Relaxed structures from a DFT study of Fe on Hf's site in HfO2 (P21/c)

They can include metastable forms and reference structures, such as a clean host or a free molecule. Learned potentials proposed many of the starting structures, and made any amorphous part.

A periodic cell (FeHf47O96, net moment 4 μB), relaxed in r2SCAN:
144
Lattice="-4.2421 10.3633 -5.2226 4.2421 10.3633 5.2226 11.0983 -5.1817 -5.2226" pbc="T T T"
Hf 7.743 7.55 -8.916
Fe 7.893 2.426 -8.736
O 6.172 6.457 -7.947
O 6.651 3.979 -7.671
O 6.665 9.106 -7.724
O 8.484 1.778 -7.043
O 3.371 6.906 -7.023
O 8.494 6.897 -7.03
Hf 5.117 2.828 -6.761
Hf -0.015 7.984 -6.753
Hf 5.095 7.985 -6.747
Hf 7.312 0.215 -6.344
Hf 2.197 5.393 -6.306
Hf 7.315 5.412 -6.302
Hf 2.203 10.576 -6.319
Hf 7.307 10.572 -6.306
O 9.044 -0.839 -6.059
O 3.917 4.306 -6.022
O 9.044 4.315 -6.03
O -1.187 9.489 -6.02
O 3.915 9.498 -6.032
O 8.994 9.452 -6.025
O 10.731 11.542 -5.499
O 5.749 1.322 -5.386
O 10.87 -3.885 -5.332
O 10.852 1.337 -5.338
O 0.621 6.517 -5.334
O 5.741 6.518 -5.334
O 10.851 6.501 -5.34
O 0.606 11.678 -5.334
O 5.733 11.696 -5.331
O 6.229 3.844 -5.091
O 1.122 9.026 -5.11
O 6.217 9.03 -5.106
O 8.067 0.892 -4.456
O 2.938 6.05 -4.411
O 8.057 6.048 -4.398
O -2.18 11.202 -4.394
O 2.931 11.239 -4.416
O 8.053 11.23 -4.415
Hf -0.448 10.167 -4.156
Hf 9.811 10.187 -4.173
Hf 9.771 -0.216 -4.138
Hf 4.662 4.962 -4.129
Hf 9.778 4.97 -4.126
Hf 4.654 10.151 -4.13
Hf 9.816 15.279 -4.106
Hf 6.883 2.376 -3.707
Hf 11.999 2.37 -3.687
Hf 1.76 7.546 -3.708
Hf 6.89 7.569 -3.697
Hf 11.985 7.553 -3.703
Hf 1.764 12.748 -3.693
Hf 6.877 12.728 -3.694
O 8.591 -1.713 -3.429
O 3.472 3.459 -3.412
O 8.601 3.459 -3.418
O -1.703 8.595 -3.42
O 3.468 8.647 -3.417
O 8.603 8.65 -3.421
O -1.629 13.812 -3.429
O 3.479 13.834 -3.407
O 8.582 13.829 -3.407
O 10.56 11.726 -2.831
O 5.307 1.26 -2.74
O 10.405 1.252 -2.729
O 5.304 6.442 -2.729
O 10.427 6.444 -2.722
O 0.173 6.453 -2.723
O 0.197 11.622 -2.731
O 5.301 11.625 -2.715
O 5.307 16.799 -2.727
O 5.801 -1.256 -2.507
O 0.672 3.931 -2.495
O 5.791 3.923 -2.496
O 10.917 3.928 -2.492
O 0.624 9.113 -2.516
O 5.788 9.11 -2.493
O 10.897 9.144 -2.511
O 0.672 14.301 -2.501
O 5.794 14.286 -2.489
O 2.491 1.705 -1.793
O 7.619 1.717 -1.812
O 12.704 1.727 -1.801
O 2.487 6.912 -1.801
O 7.619 6.907 -1.801
O 12.728 6.914 -1.788
O 2.498 12.098 -1.792
O 7.649 12.06 -1.819
O 2.512 17.269 -1.815
Hf -0.884 2.797 -1.521
Hf 4.216 2.803 -1.53
Hf 9.344 2.806 -1.522
Hf -0.854 8 -1.489
Hf 4.221 7.99 -1.524
Hf 9.337 7.995 -1.536
Hf -0.89 13.175 -1.521
Hf 4.217 13.189 -1.505
Hf 1.33 0.192 -1.077
Hf 1.326 5.392 -1.092
Hf 6.442 5.399 -1.096
Hf 11.585 5.39 -1.068
Hf 1.328 10.59 -1.087
Hf 6.441 10.589 -1.086
Hf 1.304 15.797 -1.082
O 3.045 4.312 -0.817
O 8.162 4.307 -0.807
O 13.327 4.31 -0.795
O 3.039 9.496 -0.809
O 8.152 9.485 -0.802
O 3.029 14.688 -0.784
O 4.872 6.511 -0.132
O 9.997 6.513 -0.116
O 4.866 11.704 -0.108
O 0.234 3.833 0.112
O 5.357 3.834 0.107
O 10.48 3.843 0.116
O 0.259 9.026 0.115
O 5.35 9.032 0.122
O 10.488 9.033 0.096
O 0.248 14.177 0.108
O 5.344 14.222 0.124
O 0.272 19.226 0.227
O 2.058 6.033 0.811
O 12.315 6.033 0.821
O 7.187 6.052 0.798
O 2.062 11.228 0.813
O 7.185 11.243 0.805
O 1.995 16.457 0.831
Hf 3.791 4.962 1.084
Hf 8.907 4.964 1.085
Hf 3.78 10.134 1.104
Hf 8.905 10.144 1.076
Hf 3.731 15.357 1.091
Hf 11.129 7.542 1.513
Hf 6.012 7.554 1.513
Hf 5.989 12.741 1.522
O 2.618 8.627 1.807
O 7.728 8.652 1.805
O 2.604 13.819 1.81
O 4.451 6.453 2.449
O 4.424 11.618 2.501
O 4.922 9.101 2.758
Hf 3.366 7.938 3.733

A periodic cell (FeHf47O96, charge -1, net moment 5 μB), relaxed in r2SCAN:
144
Lattice="-4.2421 10.3633 -5.2226 4.2421 10.3633 5.2226 11.0983 -5.1817 -5.2226" pbc="T T T"
Fe 7.848 2.383 -8.882
Hf 7.745 7.552 -8.922
O 6.173 6.451 -7.952
O 6.655 3.957 -7.709
O 6.666 9.111 -7.723
O 8.488 1.736 -7.017
O 3.37 6.911 -7.019
O 8.485 6.908 -7.023
Hf 5.132 2.8 -6.775
Hf -0.017 7.988 -6.748
Hf 5.097 7.988 -6.749
Hf 7.315 0.24 -6.341
Hf 2.204 5.391 -6.305
Hf 7.308 5.396 -6.32
Hf 2.194 10.58 -6.308
Hf 7.317 10.579 -6.307
O 9.039 -0.859 -6.043
O 3.925 4.313 -6.035
O 9.039 4.328 -6.03
O -1.181 9.505 -6.04
O 3.919 9.502 -6.035
O 9.02 9.487 -6.034
O 10.788 11.634 -5.403
O 10.855 -3.855 -5.334
O 5.741 1.332 -5.336
O 10.854 1.334 -5.336
O 0.626 6.519 -5.335
O 5.741 6.515 -5.339
O 10.85 6.514 -5.334
O 0.625 11.701 -5.335
O 5.732 11.696 -5.334
O 6.238 3.842 -5.106
O 1.122 9.027 -5.109
O 6.226 9.026 -5.11
O 8.05 0.866 -4.416
O 2.939 6.044 -4.408
O 8.05 6.044 -4.402
O -2.179 11.223 -4.406
O 2.933 11.228 -4.405
O 8.04 11.221 -4.406
Hf 9.77 -0.214 -4.14
Hf 4.663 4.959 -4.142
Hf 9.773 4.965 -4.132
Hf -0.467 10.131 -4.129
Hf 4.659 10.148 -4.134
Hf 9.808 10.192 -4.133
Hf 9.812 15.286 -4.127
Hf 6.876 2.37 -3.702
Hf 11.992 2.376 -3.696
Hf 1.759 7.553 -3.7
Hf 6.892 7.563 -3.701
Hf 11.984 7.555 -3.701
Hf 1.754 12.738 -3.694
Hf 6.876 12.733 -3.693
O 8.598 -1.725 -3.426
O 3.48 3.454 -3.421
O 8.599 3.453 -3.423
O -1.627 8.632 -3.421
O 3.486 8.635 -3.426
O 8.609 8.646 -3.423
O -1.628 13.817 -3.426
O 3.478 13.822 -3.418
O 8.584 13.82 -3.424
O 5.301 1.255 -2.725
O 10.409 1.257 -2.727
O 0.192 6.439 -2.724
O 5.309 6.439 -2.73
O 10.419 6.439 -2.722
O 0.187 11.615 -2.723
O 5.295 11.622 -2.719
O 10.421 11.635 -2.725
O 5.306 16.798 -2.726
O 5.798 -1.255 -2.5
O 0.676 3.927 -2.494
O 5.792 3.924 -2.499
O 10.909 3.927 -2.494
O 0.687 9.106 -2.499
O 5.797 9.113 -2.499
O 10.92 9.111 -2.502
O 0.675 14.295 -2.496
O 5.788 14.288 -2.493
O 2.49 1.724 -1.793
O 7.612 1.726 -1.798
O 12.715 1.731 -1.798
O 2.503 6.907 -1.8
O 7.617 6.913 -1.796
O 12.729 6.907 -1.796
O 2.494 12.095 -1.792
O 7.617 12.09 -1.8
O 2.506 17.273 -1.809
Hf -0.889 2.805 -1.52
Hf 4.214 2.803 -1.523
Hf 9.34 2.805 -1.523
Hf -0.909 7.991 -1.533
Hf 4.227 7.991 -1.528
Hf 9.344 7.998 -1.529
Hf -0.894 13.178 -1.517
Hf 4.214 13.182 -1.512
Hf 1.317 0.191 -1.074
Hf 1.322 5.4 -1.089
Hf 6.44 5.4 -1.095
Hf 11.568 5.395 -1.076
Hf 1.32 10.577 -1.087
Hf 6.442 10.591 -1.087
Hf 1.306 15.792 -1.072
O 3.048 4.319 -0.813
O 8.161 4.315 -0.814
O 13.282 4.306 -0.807
O 3.05 9.501 -0.816
O 8.161 9.501 -0.812
O 3.036 14.691 -0.801
O 4.87 6.516 -0.123
O 9.984 6.512 -0.114
O 4.865 11.703 -0.11
O 0.247 3.843 0.114
O 5.359 3.848 0.113
O 10.469 3.842 0.116
O 0.248 9.03 0.116
O 5.358 9.029 0.111
O 10.474 9.023 0.108
O 0.249 14.199 0.114
O 5.349 14.217 0.12
O 0.255 19.349 0.122
O 2.064 6.044 0.813
O 7.18 6.045 0.805
O 12.304 6.038 0.816
O 2.062 11.223 0.814
O 7.176 11.228 0.815
O 2.028 16.435 0.82
Hf 3.789 4.964 1.089
Hf 8.901 4.963 1.088
Hf 3.784 10.139 1.093
Hf 8.908 10.145 1.083
Hf 3.748 15.35 1.089
Hf 11.126 7.545 1.516
Hf 6.008 7.556 1.517
Hf 5.995 12.738 1.528
O 2.616 8.633 1.8
O 7.733 8.635 1.794
O 2.612 13.813 1.8
O 4.44 6.446 2.477
O 4.426 11.612 2.501
O 4.929 9.102 2.722
Hf 3.368 7.972 3.725

A periodic cell (FeHf47O96, charge -2, net moment 4 μB), relaxed in r2SCAN:
144
Lattice="-4.2421 10.3633 -5.2226 4.2421 10.3633 5.2226 11.0983 -5.1817 -5.2226" pbc="T T T"
Hf 7.742 7.521 -8.884
O 6.092 6.505 -8.018
O 6.649 3.91 -7.769
O 6.667 9.125 -7.721
O 8.484 1.719 -7.026
O 3.352 6.92 -7.012
O 8.477 6.941 -7.041
Hf 5.132 2.853 -6.744
Hf 5.137 7.936 -6.735
Hf -0.02 7.988 -6.748
Hf 7.31 0.219 -6.316
Hf 2.196 5.403 -6.303
Fe 7.344 5.381 -6.261
Hf 2.213 10.571 -6.306
Hf 7.307 10.583 -6.312
O 9.033 -0.871 -6.034
O 3.899 4.321 -6.038
O 9.099 4.298 -6.019
O -1.184 9.505 -6.047
O 3.93 9.489 -6.031
O 9.047 9.533 -6.045
O 10.861 -3.858 -5.357
O 5.735 1.307 -5.347
O 10.849 1.339 -5.329
O 0.609 6.519 -5.338
O 10.861 6.522 -5.332
O 5.635 6.559 -5.262
O 0.632 11.699 -5.338
O 5.735 11.7 -5.334
O 10.846 11.714 -5.329
O 6.179 3.787 -5.082
O 1.119 9.021 -5.11
O 6.258 9.042 -5.115
O 8.048 0.862 -4.414
O 2.908 6.023 -4.395
O 8.028 6.033 -4.35
O -2.17 11.218 -4.425
O 2.934 11.215 -4.398
O 8.048 11.234 -4.406
Hf 4.695 4.979 -4.162
Hf 9.723 4.962 -4.172
Hf 9.771 -0.227 -4.126
Hf -0.455 10.141 -4.134
Hf 4.666 10.134 -4.143
Hf 9.771 10.146 -4.131
Hf 9.789 15.342 -4.108
Hf 6.865 2.373 -3.711
Hf 11.983 2.383 -3.699
Hf 1.76 7.545 -3.694
Hf 6.868 7.526 -3.726
Hf 11.98 7.552 -3.701
Hf 1.754 12.736 -3.696
Hf 6.883 12.741 -3.69
Hf 11.97 12.767 -3.685
O 8.576 -1.708 -3.42
O 8.594 3.434 -3.415
O 3.486 3.455 -3.422
O -1.613 8.619 -3.441
O 3.487 8.625 -3.424
O 8.602 8.634 -3.433
O -1.624 13.82 -3.443
O 3.485 13.81 -3.432
O 8.57 13.846 -3.418
O 5.301 1.255 -2.729
O 10.412 1.26 -2.722
O 0.203 6.417 -2.727
O 5.297 6.432 -2.69
O 10.419 6.444 -2.723
O 0.193 11.613 -2.728
O 5.301 11.623 -2.726
O 10.41 11.611 -2.722
O 5.293 16.803 -2.726
O 5.788 -1.251 -2.499
O 0.684 3.917 -2.492
O 5.801 3.928 -2.487
O 10.904 3.925 -2.497
O 0.69 9.107 -2.501
O 5.791 9.117 -2.502
O 10.913 9.105 -2.496
O 0.685 14.289 -2.502
O 5.784 14.295 -2.496
O 2.504 1.732 -1.801
O 7.609 1.727 -1.784
O 12.721 1.744 -1.792
O 2.495 6.919 -1.782
O 7.597 6.929 -1.776
O 12.731 6.905 -1.8
O 2.498 12.094 -1.796
O 7.619 12.1 -1.795
O 2.491 17.276 -1.793
Hf -0.885 2.806 -1.517
Hf 4.227 2.816 -1.53
Hf 9.334 2.809 -1.525
Hf -0.902 8.012 -1.511
Hf 4.23 7.991 -1.524
Hf 9.332 7.983 -1.532
Hf -0.944 13.146 -1.536
Hf 4.219 13.171 -1.525
Hf 1.328 0.22 -1.095
Hf 1.319 5.398 -1.08
Hf 6.435 5.404 -1.086
Hf 11.55 5.398 -1.091
Hf 1.317 10.576 -1.083
Hf 6.449 10.591 -1.099
Hf 1.309 15.757 -1.079
O 3.053 4.328 -0.816
O 8.162 4.326 -0.815
O 13.275 4.322 -0.812
O 3.061 9.514 -0.821
O 8.165 9.505 -0.82
O 3.044 14.685 -0.82
O 4.864 6.522 -0.098
O 9.967 6.511 -0.116
O 4.874 11.701 -0.12
O 0.241 3.844 0.117
O 5.359 3.848 0.115
O 10.467 3.846 0.114
O 0.303 9.029 0.122
O 5.366 9.027 0.11
O 10.469 9.016 0.11
O 0.245 14.217 0.124
O 5.346 14.209 0.114
O 0.256 19.401 0.092
O 2.061 6.045 0.822
O 7.17 6.035 0.826
O 12.274 6.043 0.81
O 2.076 11.235 0.811
O 7.175 11.22 0.815
O 2.053 16.401 0.817
Hf 3.786 4.961 1.096
Hf 8.902 4.966 1.088
Hf 3.793 10.149 1.08
Hf 8.907 10.147 1.081
Hf 3.775 15.331 1.09
Hf 5.999 7.554 1.527
Hf 11.126 7.556 1.528
Hf 6.015 12.747 1.522
O 2.624 8.637 1.795
O 7.728 8.628 1.789
O 2.614 13.814 1.8
O 4.425 6.438 2.507
O 4.439 11.619 2.489
O 4.93 9.109 2.716
Hf 3.348 8.001 3.704
